Relaxed point defects in Bi3B5O12 (Pnma)

Each is one defect in a periodic cell, named by the atoms that it adds and removes. Nearby atoms may have rearranged, and its site needn't be the most stable one. Unless it was free, the lattice is the bulk crystal's, which may come from another functional.

F in place of one O atom (B40Bi24FO95, atomic moments summing to 0.7 μB), loosely relaxed in HSE06:
160
Lattice="6.5238 -7.7138 0 -6.5238 -7.7138 0 0 0 -18.4456" pbc="T T T"
O -2.123 -10.875 -18.442
O -2.158 -8.444 -18.427
O 4.403 -8.417 -18.44
O 2.12 -7.006 -18.414
O 2.113 -4.567 -18.417
O -2.159 -3.133 -18.429
B -1.328 -9.658 -18.205
B -1.327 -1.921 -18.206
B -1.096 -13.503 -18.088
B -1.132 -5.789 -18.1
O 0.185 -13.503 -17.73
O 0.161 -5.79 -17.709
O 1.469 -9.673 -17.454
O 1.472 -1.903 -17.46
O -2.099 -5.787 -17.103
O 4.47 -5.79 -17.07
O -0.886 -9.659 -16.838
O -0.882 -1.925 -16.84
Bi 3.113 -11.655 -16.705
Bi -3.411 -7.632 -16.708
Bi 3.177 -7.593 -16.624
Bi 3.171 -3.991 -16.638
B 0.442 -9.658 -16.374
B 0.446 -1.919 -16.381
F -4.397 -5.787 -15.766
O 2.205 -5.79 -15.71
O 0.743 -8.429 -15.562
O 0.757 -3.147 -15.567
O 0.775 -10.834 -15.521
O -5.745 -8.457 -15.529
Bi 0.199 -5.792 -15.083
Bi -0.359 -13.509 -14.406
O 4.436 -7.376 -14.258
O -2.206 -11.948 -14.183
B 0.81 -10.811 -14.159
O 3.859 -9.667 -14.188
O -2.644 -9.607 -14.187
B -5.72 -8.478 -14.168
B 0.75 -8.43 -14.188
O -2.432 -7.241 -14.172
O -2.432 -4.316 -14.162
B 0.767 -3.145 -14.194
O 0.843 -4.326 -13.553
B -2.36 -10.79 -13.511
O 0.662 -9.609 -13.482
B 4.184 -8.477 -13.533
B -2.523 -8.41 -13.511
O 0.808 -7.25 -13.546
B -2.53 -3.143 -13.507
O 0.667 -1.966 -13.488
O 0.942 -11.946 -13.435
O -5.595 -7.339 -13.446
Bi -3.055 -5.779 -12.615
Bi 3.226 -5.694 -12.329
O -1.034 -13.48 -12.161
O 4.235 -8.504 -12.159
O -2.256 -10.731 -12.143
O -2.511 -8.368 -12.132
O -2.504 -3.171 -12.128
O -1.068 -5.78 -11.92
B -2.736 -9.6 -11.295
B 3.781 -9.645 -11.306
Bi -0.043 -11.654 -11.055
Bi -0.064 -15.33 -11.047
Bi -0.117 -7.596 -11.021
Bi -0.116 -3.968 -11.029
O -4.062 -9.712 -10.847
O 2.456 -9.55 -10.847
O 1.223 -13.495 -10.602
O 1.237 -5.79 -10.581
O 4.795 -9.69 -10.22
O -1.731 -9.546 -10.208
O -3.061 -5.781 -9.958
O 3.463 -5.807 -9.98
B -4.355 -5.782 -9.586
B 2.168 -5.796 -9.557
B -4.533 -9.677 -9.481
B 1.992 -9.592 -9.48
O -1.116 -12.271 -9.299
O 1.189 -10.824 -9.264
O -5.339 -8.447 -9.267
O 5.424 -6.994 -9.282
O 1.177 -8.388 -9.234
O -1.11 -6.987 -9.222
O -1.115 -4.56 -9.23
O 1.177 -3.169 -9.24
B -1.921 -5.776 -9.003
B 4.649 -5.78 -9.034
B 4.41 -9.654 -8.899
B -2.119 -9.604 -8.89
O -3.407 -9.663 -8.513
O 3.122 -9.608 -8.518
O -4.727 -5.78 -8.259
O 1.837 -5.781 -8.235
O -1.171 -9.615 -7.877
O -1.166 -1.939 -7.886
O 4.199 -5.774 -7.672
O -2.371 -5.773 -7.636
Bi 0.148 -11.421 -7.493
Bi -6.371 -7.851 -7.492
Bi 0.138 -7.825 -7.468
Bi 0.133 -3.735 -7.467
B -3.695 -5.778 -7.189
B 2.89 -5.78 -7.18
O 1.091 -9.638 -6.547
O 1.095 -1.923 -6.545
O 2.507 -12.288 -6.347
O -4.01 -6.984 -6.349
O 2.593 -6.986 -6.34
O 2.585 -4.577 -6.339
Bi -3.466 -9.652 -5.797
Bi 3.051 -9.633 -5.803
O -0.755 -13.501 -4.961
B 2.447 -12.302 -4.975
B -4.071 -6.972 -4.977
B 2.469 -6.973 -4.973
O -0.742 -5.788 -4.954
B 2.465 -4.592 -4.971
O -0.914 -11.135 -4.92
O -0.921 -8.154 -4.911
O 5.605 -8.153 -4.92
O -0.922 -3.422 -4.91
B -0.823 -12.31 -4.266
O 2.341 -11.129 -4.322
O -4.174 -8.145 -4.325
O 2.339 -8.149 -4.33
B -0.808 -6.98 -4.259
B 5.701 -6.978 -4.266
O -4.006 -5.78 -4.282
O 2.496 -5.782 -4.275
B -0.809 -4.597 -4.259
O 2.336 -3.417 -4.327
Bi -0.251 -9.647 -3.41
Bi -0.248 -1.931 -3.409
O -0.78 -12.297 -2.894
O -0.747 -6.993 -2.888
O 5.749 -6.992 -2.894
O -0.749 -4.584 -2.888
O -2.212 -9.652 -2.697
O 4.311 -9.636 -2.696
B -0.462 -13.501 -2.046
B -0.439 -5.789 -2.042
Bi -3.175 -11.46 -1.751
Bi 3.345 -11.439 -1.786
Bi -3.174 -7.849 -1.787
Bi 3.346 -7.822 -1.744
O 0.867 -13.498 -1.607
O 0.88 -5.79 -1.575
O -4.48 -9.642 -1.351
O 2.045 -9.644 -1.345
O -1.491 -13.503 -0.975
O -1.482 -5.789 -0.986
O -0.195 -9.624 -0.716
O -0.195 -1.952 -0.719
B 1.095 -9.647 -0.331
B 1.096 -1.928 -0.337
B 1.293 -13.5 -0.229
B 1.319 -5.79 -0.203
O 2.112 -12.282 -0.014
O -4.408 -7.004 -0.017

Si in place of one B atom (B39Bi24O96Si, atomic moments summing to 0.7 μB), loosely relaxed in r2SCAN+rVV10:
160
Lattice="6.5238 -7.7138 0 -6.5238 -7.7138 0 0 0 -18.4456" pbc="T T T"
O -2.175 -10.918 -18.441
O -2.087 -8.468 -18.414
O -4.401 -7.152 -18.41
O 2.04 -4.541 -18.437
B -1.337 -9.728 -18.209
B -1.345 -1.861 -18.218
B -1.331 -13.494 -18.128
B -1.155 -5.82 -18.089
O -0.037 -13.523 -17.682
O 0.126 -5.769 -17.691
O 1.469 -9.641 -17.453
O 1.464 -1.942 -17.426
O -2.116 -5.809 -17.08
O 4.273 -5.78 -17.119
O -0.891 -9.757 -16.828
O -0.906 -1.85 -16.837
Bi 3.042 -7.609 -16.67
Bi -3.306 -7.649 -16.582
Bi 3.063 -3.958 -16.641
Bi -3.315 -3.948 -16.626
B 0.431 -9.683 -16.38
B 0.408 -1.904 -16.367
O -4.392 -5.795 -15.856
O 2.129 -5.78 -15.69
O 0.81 -10.876 -15.528
O 0.691 -8.454 -15.535
O -5.756 -8.417 -15.518
O 0.674 -3.124 -15.516
Bi 0.169 -5.778 -14.953
Bi 0.217 -13.503 -14.938
O -2.293 -12.003 -14.151
B 0.889 -10.852 -14.151
O -2.509 -9.629 -14.19
O 4.032 -9.649 -14.205
B 0.816 -8.462 -14.162
O -2.354 -7.257 -14.153
O 4.241 -7.274 -14.166
O -2.356 -4.308 -14.168
B -5.65 -8.437 -14.143
B 0.813 -3.111 -14.144
O 1.029 -12.026 -13.494
B -2.431 -10.831 -13.496
O 0.801 -9.659 -13.46
B -2.452 -8.432 -13.491
B 4.119 -8.448 -13.512
O -5.498 -7.261 -13.494
O 0.934 -7.288 -13.507
O 0.94 -4.285 -13.494
B -2.437 -3.132 -13.507
O 0.803 -1.914 -13.445
Bi -3.033 -5.773 -12.559
Bi 3.521 -5.793 -12.631
O -2.519 -10.844 -12.12
O -2.518 -8.414 -12.116
O 4.053 -8.437 -12.134
O -2.491 -3.149 -12.13
O -1.008 -13.504 -11.967
O -1.023 -5.773 -11.954
B -2.826 -9.634 -11.262
B 3.731 -9.64 -11.277
Bi -0.054 -15.336 -10.957
Bi -0.081 -11.669 -10.989
Bi -0.075 -7.609 -10.99
Bi -0.055 -3.947 -10.969
O -4.143 -9.627 -10.794
O 2.412 -9.629 -10.821
O 1.225 -13.491 -10.567
O 1.226 -5.785 -10.593
O -1.774 -9.638 -10.207
O 4.775 -9.645 -10.209
O -3.055 -5.772 -9.951
O 3.469 -5.78 -9.971
B -4.349 -5.768 -9.551
B 2.175 -5.787 -9.576
B -4.578 -9.626 -9.407
B 1.969 -9.633 -9.442
O -1.117 -12.275 -9.219
O 1.176 -10.86 -9.223
O -5.37 -8.409 -9.172
O 1.175 -8.409 -9.217
O -1.121 -7.006 -9.221
O 5.394 -7.016 -9.213
O -1.112 -4.554 -9.208
O 1.168 -3.145 -9.177
B -1.901 -5.778 -8.989
B 4.61 -5.783 -9.001
B -2.121 -9.634 -8.867
B 4.406 -9.638 -8.872
O -3.415 -9.625 -8.466
O 3.114 -9.634 -8.486
O -4.709 -5.757 -8.222
O 1.803 -5.793 -8.249
O -1.162 -9.64 -7.864
O -1.174 -1.921 -7.849
O -2.349 -5.775 -7.612
O 4.157 -5.79 -7.628
Bi 0.168 -11.438 -7.41
Bi -6.44 -7.811 -7.352
Bi 0.156 -7.835 -7.408
Bi 0.117 -3.727 -7.372
B -3.673 -5.768 -7.156
B 2.832 -5.787 -7.18
O 1.129 -9.633 -6.509
O 1.076 -1.904 -6.44
O 2.539 -12.268 -6.302
O -3.992 -6.975 -6.307
O 2.5 -6.994 -6.323
O 2.515 -4.572 -6.339
Bi -3.414 -9.622 -5.857
Bi 3.154 -9.61 -5.786
O 5.276 -8.073 -5.124
O -0.728 -13.464 -5.034
O -0.89 -11.094 -4.979
O -0.652 -5.831 -4.964
B 2.485 -4.576 -4.962
B 2.481 -12.283 -4.925
O -0.877 -8.2 -4.941
B -3.993 -6.964 -4.928
B 2.435 -6.974 -4.946
O -0.962 -3.453 -4.933
B 5.484 -6.971 -4.405
B -0.846 -12.283 -4.34
O 2.359 -11.11 -4.263
O -4.01 -8.145 -4.277
O 2.297 -8.148 -4.288
B -0.772 -7.028 -4.283
O 2.533 -5.773 -4.258
B -0.864 -4.624 -4.287
O 2.441 -3.394 -4.315
O -3.94 -5.766 -4.231
Bi -0.166 -9.681 -3.424
Bi -0.033 -1.969 -3.28
O -0.881 -12.263 -2.953
O 5.415 -6.93 -3.01
O -0.758 -7.077 -2.894
O -0.977 -4.695 -2.907
O -2.162 -9.69 -2.705
O 4.384 -9.611 -2.703
B -0.669 -13.513 -2.176
B -0.518 -5.831 -2.05
Bi -3.042 -3.673 -1.883
Bi -3.253 -11.485 -1.802
Bi -3.037 -7.9 -1.84
Bi 3.311 -7.825 -1.841
O 0.692 -13.616 -1.746
O 0.804 -5.738 -1.602
O 2.043 -9.655 -1.367
O -4.46 -9.622 -1.335
O -1.638 -13.477 -1.027
O -1.536 -5.875 -0.965
O -0.191 -9.757 -0.723
O -0.172 -1.788 -0.715
B 1.107 -9.683 -0.348
B 1.118 -1.876 -0.317
Si 1.257 -13.538 -0.235
B 1.257 -5.77 -0.219
O 2.1 -12.187 0.002
O 4.346 -8.383 -0.004
O 2.029 -7.006 -0.009
O -2.071 -3.133 -0.009

Si in place of one B atom (B39Bi24O96Si, charge -1), loosely relaxed in r2SCAN+rVV10:
160
Lattice="6.5238 -7.7138 0 -6.5238 -7.7138 0 0 0 -18.4456" pbc="T T T"
O 2.146 -12.279 -18.429
O 4.412 -8.414 -18.421
O -4.398 -7.018 -18.392
O 2.135 -7.007 -18.415
O -2.074 -3.148 -18.421
B -1.311 -9.617 -18.228
B -1.299 -1.909 -18.203
B -1.082 -5.756 -18.101
B -1.088 -13.514 -18.02
O 0.209 -5.756 -17.699
O 0.209 -13.476 -17.637
O 1.496 -9.653 -17.437
O 1.507 -1.929 -17.445
O -2.036 -5.773 -17.088
O 4.494 -5.789 -17.002
O -0.871 -9.634 -16.847
O -0.854 -1.903 -16.825
Bi -3.31 -7.613 -16.654
Bi 3.192 -3.958 -16.672
Bi 3.174 -7.599 -16.636
Bi -3.342 -3.968 -16.646
B 0.445 -9.642 -16.382
B 0.469 -1.917 -16.377
O -4.271 -5.78 -15.682
O 2.227 -5.766 -15.708
O 0.751 -10.847 -15.522
O -5.73 -8.424 -15.528
O 0.758 -8.42 -15.543
O 0.775 -3.135 -15.532
Bi 0.263 -13.478 -14.993
Bi 0.231 -5.765 -15.038
O -2.395 -9.636 -14.287
O -2.251 -12.011 -14.21
O 4.022 -9.656 -14.2
B -5.662 -8.439 -14.152
B 0.858 -8.429 -14.17
O -2.218 -7.258 -14.233
O -2.242 -4.305 -14.195
B 0.843 -3.12 -14.156
B 0.87 -10.826 -14.147
O 4.198 -7.294 -14.133
B -2.411 -10.83 -13.578
B -2.403 -8.435 -13.598
O 1.026 -11.994 -13.496
O 0.81 -9.62 -13.465
B 4.042 -8.467 -13.483
O -5.527 -7.27 -13.493
O 0.984 -7.251 -13.525
O 0.959 -4.295 -13.505
B -2.399 -3.144 -13.524
O 0.771 -1.924 -13.462
Bi -3.021 -5.802 -12.704
Bi 3.486 -5.751 -12.677
O -2.628 -10.831 -12.223
O -2.633 -8.404 -12.244
O 3.895 -8.474 -12.115
O -2.483 -3.183 -12.149
O -1.076 -13.499 -11.977
O -1.039 -5.805 -12.001
B -2.92 -9.617 -11.392
B 3.644 -9.715 -11.278
Bi -0.052 -7.638 -11.099
Bi 6.351 -7.597 -11.048
Bi -0.093 -3.975 -11.038
Bi -0.088 -11.615 -10.908
O -4.226 -9.617 -10.889
O 2.328 -9.841 -10.829
O 1.184 -13.51 -10.652
O 1.189 -5.815 -10.645
O -1.844 -9.583 -10.362
O 4.677 -9.664 -10.207
O 3.412 -5.909 -10.008
O -3.095 -5.807 -10.006
B -4.398 -5.809 -9.652
B 2.126 -5.877 -9.623
B -4.634 -9.628 -9.501
B 1.849 -9.765 -9.444
O -1.115 -7.013 -9.372
O -1.303 -12.261 -9.265
O -5.48 -8.453 -9.267
O 1.21 -8.421 -9.287
O -1.164 -4.569 -9.285
O 0.966 -10.869 -9.167
O 5.387 -7 -9.23
O 1.192 -3.195 -9.24
B -1.876 -5.819 -9.127
B -2.176 -9.446 -9.035
B 4.539 -5.828 -9.045
B 4.316 -9.726 -8.875
O -3.455 -9.486 -8.593
O 3.021 -9.8 -8.481
O 1.757 -5.884 -8.294
O -4.796 -5.835 -8.316
O -1.215 -9.387 -8.061
O -1.255 -1.986 -7.861
O -2.256 -5.916 -7.674
O 4.092 -5.822 -7.641
Bi 0.163 -7.818 -7.493
Bi 0.174 -3.765 -7.414
Bi 0.057 -0.232 -7.429
Bi -0.635 -11.474 -7.195
B 2.755 -5.865 -7.198
Si -3.725 -5.793 -7.092
O 1.153 -2.011 -6.601
O 0.899 -9.643 -6.476
O 2.315 -4.715 -6.362
O 2.507 -7.086 -6.326
O 2.639 -12.167 -6.162
Bi -3.18 -9.801 -6.087
O -4.243 -6.98 -6.087
Bi 2.889 -9.64 -5.888
O -0.837 -5.736 -4.985
B 2.486 -4.624 -4.99
O -0.704 -13.431 -4.865
O -0.917 -8.116 -4.935
O 5.583 -8.102 -4.917
B 2.449 -7.018 -4.935
O -0.889 -3.369 -4.948
B 2.443 -12.21 -4.77
O -0.784 -11.072 -4.722
B -4.311 -6.952 -4.673
O 2.526 -3.432 -4.388
O 2.282 -8.166 -4.258
B -0.84 -6.936 -4.297
O 2.605 -5.813 -4.275
B -0.81 -4.538 -4.284
O 2.274 -11.032 -4.169
B 5.705 -6.948 -4.228
B -0.748 -12.262 -4.106
O -4.027 -5.694 -4.1
O -4.603 -7.997 -3.937
Bi -0.128 -1.868 -3.436
Bi -0.143 -9.485 -3.323
O -0.725 -6.949 -2.918
O -0.688 -4.534 -2.909
O 5.731 -6.998 -2.849
O -0.765 -12.296 -2.742
O -2.168 -9.573 -2.686
O 4.383 -9.614 -2.682
B -0.398 -5.752 -2.056
B -0.45 -13.534 -1.959
Bi -3.117 -11.4 -1.826
Bi -3.202 -7.786 -1.808
Bi 3.408 -7.817 -1.783
Bi -3.099 -3.706 -1.775
O 0.922 -5.784 -1.593
O 0.881 -13.555 -1.535
O -4.443 -9.619 -1.35
O 2.098 -9.635 -1.332
O -1.436 -5.744 -0.989
O -1.471 -13.559 -0.892
O -0.147 -9.59 -0.725
O -0.156 -1.894 -0.717
B 1.145 -9.627 -0.325
B 1.136 -1.91 -0.331
B 1.345 -13.503 -0.171
B 1.363 -5.774 -0.211
O -2.074 -10.861 -0.019
O -2.115 -8.407 0.001
O 2.165 -4.557 -0.002
